Relaxed structures: I4/mmm Pt2Si(100) on P63mc ZnS(10-10)

2 cells of Pt2Si(100) on 1 of ZnS(10-10), with [010] along [1-210]; the film is strained by +4.3% and −3.6% in the plane and +0.5% along its normal. The learned potential PET-MAD placed the film on the substrate, for up to three pairs of terminations. DFT then relaxed up to 6 Å on each side of the interface, with the rest of the substrate held and the rest of the film rigid, and the same atoms of each slab alone.

The interface (24 Pt, 24 S, 12 Si and 24 Zn atoms), relaxed in r2SCAN+rVV10:
84
Lattice="3.7959 0 0 0 12.425 0 0 0 44.8" pbc="T T F"
S 3.791 0.62 7.291
Zn 3.795 2.664 7.971
S 1.896 9.954 8.423
Zn 1.893 12.233 8.352
S 1.896 3.836 8.517
Zn 1.893 6.008 9.096
Zn 3.795 9.543 9.566
S 3.792 7.029 9.674
S 1.897 0.694 10.669
Zn 1.897 2.979 10.802
S 3.795 3.869 11.812
S 3.795 10.081 11.845
Zn 3.795 12.41 11.821
Zn 0 6.196 11.884
S 1.898 6.989 12.925
Zn 1.898 9.319 12.925
S 0 0.776 14.021
Zn 0 3.107 14.021
S 1.898 3.886 15.117
Zn 1.898 6.209 15.117
S 1.898 10.098 15.117
Zn 1.898 12.422 15.117
S 0 6.989 16.213
Zn 0 9.319 16.213
S 1.898 0.776 17.308
Zn 1.898 3.107 17.308
S 0 3.886 18.404
Zn 0 6.209 18.404
S 0 10.098 18.404
Zn 0 12.422 18.404
S 1.898 6.989 19.5
Zn 1.898 9.319 19.5
S 0 0.776 20.596
Zn 0 3.107 20.596
S 1.899 10.129 21.645
Zn 1.898 0.047 21.742
Zn 1.898 6.153 21.654
S 1.898 3.852 21.756
S 0 6.965 22.712
Zn 0.001 9.282 22.651
S 1.9 0.814 23.939
Zn 1.9 3.114 24.007
S 0.002 10.198 24.753
Zn 0.002 6.143 24.855
Zn 0.002 0.146 25.152
S 0.002 3.868 25.157
S 1.899 7.189 25.889
Zn 1.9 9.517 25.914
Pt 0.003 0.585 27.647
Pt 0.003 3.733 27.589
Pt 0.003 6.778 27.65
Pt 0.003 10.118 27.731
Si 1.901 11.655 27.788
Si 1.901 5.178 28.015
Si 0.003 2.163 29.581
Si 0.003 8.467 29.58
Pt 1.901 0.668 29.723
Pt 1.901 3.612 29.727
Pt 1.901 6.926 29.653
Pt 1.901 10.021 29.68
Si 1.901 5.304 31.633
Pt 0.003 6.879 31.617
Pt 0.003 9.923 31.639
Pt 0.003 0.663 31.662
Pt 0.003 3.72 31.656
Si 1.901 11.511 31.673
Pt 1.901 0.596 33.618
Si 0.004 2.188 33.617
Pt 1.901 3.78 33.619
Pt 1.901 6.809 33.618
Si 0.004 8.4 33.617
Pt 1.901 9.992 33.619
Pt 0.002 0.626 35.558
Pt 0.001 3.748 35.558
Pt 0.002 6.839 35.558
Pt 0.001 9.961 35.558
Si 1.9 5.294 35.716
Si 1.9 11.506 35.716
Pt 1.899 0.732 37.527
Si 0.001 2.183 37.522
Pt 1.899 3.632 37.522
Pt 1.899 6.944 37.527
Si 0.001 8.396 37.522
Pt 1.899 9.845 37.522

The slab of P63mc ZnS(10-10) alone (24 S and 24 Zn atoms), relaxed in r2SCAN+rVV10:
48
Lattice="3.7959 0 0 0 12.425 0 0 0 32" pbc="T T F"
S 3.791 0.62 6.532
Zn 3.795 2.664 7.211
Zn 1.893 12.233 7.592
S 1.896 9.954 7.663
S 1.896 3.836 7.757
Zn 1.893 6.008 8.336
Zn 3.795 9.543 8.806
S 3.792 7.029 8.914
S 1.897 0.694 9.909
Zn 1.897 2.979 10.042
S 3.795 3.869 11.052
Zn 0 6.196 11.124
S 3.795 10.081 11.085
Zn 3.795 12.41 11.061
S 1.898 6.989 12.165
Zn 1.898 9.319 12.165
S 0 0.776 13.261
Zn 0 3.107 13.261
S 1.898 3.886 14.357
Zn 1.898 6.209 14.357
S 1.898 10.098 14.357
Zn 1.898 12.422 14.357
S 0 6.989 15.453
Zn 0 9.319 15.453
S 1.898 0.776 16.549
Zn 1.898 3.107 16.549
S 0 3.886 17.644
Zn 0 6.209 17.644
S 0 10.098 17.644
Zn 0 12.422 17.644
S 1.898 6.989 18.74
Zn 1.898 9.319 18.74
S 0 0.776 19.836
Zn 0 3.107 19.836
Zn 1.898 0 20.89
S 1.898 3.869 20.913
S 1.899 10.089 20.946
Zn 1.899 6.194 20.95
Zn 0.001 9.19 21.95
S 0.001 6.914 22.093
S 1.9 0.822 23.1
Zn 1.9 3.337 23.201
Zn 0.002 12.224 23.676
S 0.003 10.047 24.241
S 0.002 3.748 24.347
Zn 0.002 6.025 24.424
Zn 1.901 8.878 24.782
S 1.9 6.837 25.484

The strained slab of I4/mmm Pt2Si(100) alone (24 Pt and 12 Si atoms), relaxed in r2SCAN+rVV10:
36
Lattice="3.7959 0 0 0 12.425 0 0 0 23.04" pbc="T T F"
Pt 0.008 0.745 6.619
Pt 0.008 3.596 6.619
Si 1.906 5.096 6.599
Si 1.906 11.669 6.6
Pt 0.008 6.445 6.682
Pt 0.008 10.32 6.683
Si 0.007 8.383 8.275
Pt 1.906 0.631 8.623
Si 0.008 2.171 8.623
Pt 1.906 3.71 8.623
Pt 1.905 6.845 8.562
Pt 1.905 9.92 8.562
Pt 0.007 6.902 10.513
Pt 0.006 9.864 10.513
Pt 0.007 0.607 10.559
Pt 0.007 3.735 10.559
Si 1.904 5.328 10.551
Si 1.904 11.438 10.55
Pt 1.904 0.58 12.513
Si 0.007 2.171 12.512
Pt 1.903 3.763 12.514
Pt 1.904 6.792 12.513
Si 0.007 8.384 12.512
Pt 1.903 9.975 12.514
Pt 0.005 0.61 14.453
Pt 0.003 3.732 14.453
Pt 0.005 6.822 14.453
Pt 0.003 9.944 14.453
Si 1.903 5.277 14.611
Si 1.903 11.489 14.611
Pt 1.901 0.715 16.422
Si 0.004 2.167 16.417
Pt 1.901 3.616 16.417
Pt 1.901 6.927 16.422
Si 0.004 8.379 16.417
Pt 1.901 9.828 16.417
